Relaxed structures: PbSn0.5Ti0.5O3/KTaO3 on SrSnO3(001)

Each layer is strained to the substrate's lattice, and an alloy is one ordered cell. In a superlattice, the layers' middles were held while the interfaces relaxed.

Bulk PbSn0.5Ti0.5O3, strained in its (001) plane, started from a⁻a⁻c⁻ tilts (PbSn0.5Ti0.5O3), relaxed in r2SCAN:
{"group": "P-1", "cell": {"a": 5.645, "b": 5.646, "c": 5.668, "alpha": 91.35, "beta": 119.22, "gamma": 119.09}, "sites": [["O", "2i", 0.0009, 0.776, 0.2865], ["O", "2i", 0.05, 0.7426, 0.7939], ["O", "2i", 0.4895, 0.7149, 0.7139], ["Pb", "2i", 0.4887, 0.2497, 0.7379], ["Sn", "1a", 0, 0, 0], ["Ti", "1g", 0, 0.5, 0.5]]}

A superlattice of the two layers (11 K, 72 O, 13 Pb, 6 Sn, 11 Ta and 7 Ti atoms), relaxed in r2SCAN:
120
Lattice="5.723 0 0 0 5.723 0 -0.1466 0 47.5317" pbc="T T T"
O 4.261 1.424 -0.002
Ta 0.129 0.014 0.056
Ti 3.065 2.851 0.074
K 0.023 2.864 1.997
O 2.886 2.858 1.992
O 0.003 5.716 2.002
K 2.874 5.715 1.985
O 1.459 1.435 3.974
O 4.325 1.417 3.982
Ta 2.77 2.859 3.956
O 1.46 4.283 3.974
O 4.325 4.3 3.984
Ta 5.63 5.721 3.995
O 2.877 2.859 5.96
K 5.704 2.86 5.965
O 0.02 5.722 5.963
K 2.84 5.722 5.964
Ta 0 0 7.941
O 1.431 1.431 7.941
O 4.292 1.431 7.941
Ta 2.862 2.861 7.941
O 1.431 4.292 7.941
O 4.292 4.292 7.941
O 0 0 9.926
K 2.862 0 9.926
K 0 2.861 9.926
O 2.861 2.862 9.926
Ta 0 0 11.912
O 1.431 1.431 11.912
O 4.292 1.431 11.911
Ta 2.861 2.861 11.912
O 1.431 4.292 11.912
O 4.292 4.292 11.911
O 0 0 13.897
K 2.861 0 13.897
K 0 2.862 13.897
O 2.862 2.861 13.897
O 1.41 1.423 15.874
O 4.267 1.441 15.884
Ta 2.959 2.852 15.879
O 1.405 4.302 15.873
O 4.273 4.284 15.879
Ta 0.1 5.714 15.873
K 0.028 2.838 17.85
K 2.885 5.687 17.849
O -0.004 0.013 17.855
O 2.833 2.885 17.858
O 1.438 1.454 19.844
O 4.284 1.454 19.805
Ta 2.865 2.728 19.842
O 4.298 4.316 19.82
Ta -0.008 5.624 19.832
O 1.435 4.334 19.868
O -0.055 0.044 21.773
O 2.9 2.961 21.804
K -0.019 2.836 21.865
Pb 2.835 5.417 21.986
O 1.47 1.479 23.75
O 1.525 4.366 23.723
Sn -0.022 0.024 23.815
Ti 2.807 2.734 23.819
O 4.258 1.519 23.914
O 4.234 4.337 23.891
O 2.724 2.971 25.743
Pb 5.532 2.951 25.786
Pb 2.722 5.496 25.752
O 0.213 5.669 25.843
O 4.319 1.394 27.587
O 4.363 4.251 27.585
Ti 5.63 0.041 27.775
Sn 2.826 2.825 27.788
O 1.371 1.39 27.974
O 1.434 4.329 27.961
Pb -0.014 2.937 29.717
Pb 2.681 5.702 29.741
O 5.446 5.662 29.69
O 3.115 2.864 29.807
O 1.408 1.459 31.478
O 1.41 4.266 31.479
Sn -0.056 0 31.72
Ti 2.805 2.861 31.72
O 4.201 1.457 31.962
O 4.203 4.264 31.962
O 2.505 2.861 33.643
Pb 2.86 0.001 33.692
Pb 5.589 2.862 33.701
O 0.222 0 33.75
O 4.246 1.402 35.431
O 4.249 4.319 35.431
Ti -0.079 0 35.673
Sn 2.783 2.861 35.673
O 1.316 1.404 35.915
O 1.319 4.321 35.915
O 5.343 0 37.596
Pb -0.024 2.861 37.645
O 3.061 2.862 37.703
Pb 2.705 5.722 37.654
O 1.37 1.435 39.42
O 1.246 4.181 39.465
Sn -0.092 0.016 39.612
Ti 2.84 2.85 39.621
O 4.166 1.491 39.816
O 4.068 4.325 39.79
O 2.501 2.875 41.574
Pb 0.084 3.011 41.587
O -0.084 5.628 41.662
Pb 3.013 5.717 41.672
O 4.163 1.355 43.535
Ti -0.018 0.032 43.598
Sn 2.778 2.846 43.604
O 4.065 4.399 43.558
O 1.267 1.361 43.663
O 1.152 4.224 43.674
Pb 3.016 5.689 45.549
Pb 0.162 2.921 45.645
O 2.613 2.855 45.642
O 5.455 5.698 45.579
O 1.238 1.42 47.524
O 1.22 4.289 47.505
O 4.104 4.279 47.522
